Relaxed structures from a DFT study of the aqueous cleavage of the Si-Si bond of SiH3-SiH3 (a cluster model of silicon) by water (helped by F⁻); 3 further explicit waters

They can include metastable forms and fragments. Learned potentials proposed many of the starting structures.

The reactants' complex (1 F, 14 H, 4 O and 2 Si atoms, charge -1, singlet), relaxed in B3LYP-D4 in a continuum of water:
21
pbc="F F F"
Si 0.513 -1.75 1.766
Si -1.499 -1.409 0.606
O 1.886 2.023 2.012
F 0.493 0.833 0.18
O 1.529 -0.259 -1.916
O -0.613 0.859 -3.371
O -1.379 2.17 -0.993
H 0.458 -3.048 2.499
H 0.749 -0.693 2.782
H 1.679 -1.821 0.85
H -1.291 -1.351 -0.862
H -2.428 -2.546 0.869
H -2.191 -0.174 1.055
H 1.864 1.432 2.778
H 1.348 1.55 1.317
H 1.158 0.126 -1.069
H 1.463 -1.219 -1.803
H 0.158 0.398 -2.972
H -0.988 1.353 -2.609
H -2.225 1.867 -0.632
H -0.683 1.659 -0.486

The products' complex (1 F, 14 H, 4 O and 2 Si atoms, charge -1, singlet), relaxed in B3LYP-D4 in a continuum of water:
21
pbc="F F F"
Si 0.245 2.155 1.39
Si -2.388 -0.554 -0.27
O 1.137 -1.712 2.24
F 2.236 -0.602 0.14
O 0.011 0.807 -2.513
O 0.962 1.548 0.038
O 1.242 -1.682 -2.007
H -0.634 1.157 2.053
H -0.572 3.318 0.965
H 1.255 2.607 2.384
H -3.41 -1.016 0.704
H -2.392 0.927 -0.306
H -2.725 -1.09 -1.612
H 0.186 -1.632 2.079
H 1.557 -1.301 1.438
H 0.245 1.194 -1.643
H 0.38 -0.102 -2.449
H 1.503 0.686 0.103
H -1.059 -1.052 0.15
H 1.635 -1.321 -1.164
H 0.587 -2.335 -1.719

An intermediate (1 F, 14 H, 4 O and 2 Si atoms, charge -1, singlet), relaxed in B3LYP-D4 in a continuum of water:
21
pbc="F F F"
Si 2.662 1.307 0.443
Si -0.827 1.962 -1.824
O -2.37 -0.814 0.164
F 0.676 -2.427 1.745
O 1.053 1.536 0.769
O -0.951 -3.138 -0.367
O -0.447 -0.342 2.004
H 3.269 2.526 -0.153
H 3.324 1.006 1.734
H 2.872 0.174 -0.494
H -1.56 3.256 -2.156
H -2.055 1.047 -1.883
H -0.314 1.654 -3.225
H 0.121 0.371 1.607
H -1.929 -1.64 -0.149
H -2.232 -0.164 -0.551
H 0.454 1.719 -0.057
H -0.448 -3.129 -1.196
H 0.201 -1.49 1.881
H -1.215 -0.432 1.373
H -0.282 -2.983 0.335

An intermediate (1 F, 14 H, 4 O and 2 Si atoms, charge -1, singlet), relaxed in B3LYP-D4 in a continuum of water:
21
pbc="F F F"
Si -1.446 1.133 -1.384
Si -0.186 2.037 0.384
O -0.913 -0.653 -0.918
F 3.047 0.636 -1.321
O -1.196 -1.365 1.636
O 1.476 -1.852 1.953
O 1.638 -1.224 -0.729
H -0.838 0.948 -2.742
H -1.863 2.626 -1.715
H -2.877 0.728 -1.194
H 0.749 3.067 -0.163
H 0.634 1.147 1.256
H -1.107 2.781 1.297
H -1.758 -2.153 1.678
H 0.66 -0.993 -0.855
H -1.158 -1.116 0.665
H -1.34 -1.31 -1.491
H 0.497 -1.696 1.939
H 1.832 -1.154 2.523
H 1.709 -1.443 0.233
H 2.438 -0.146 -1.054
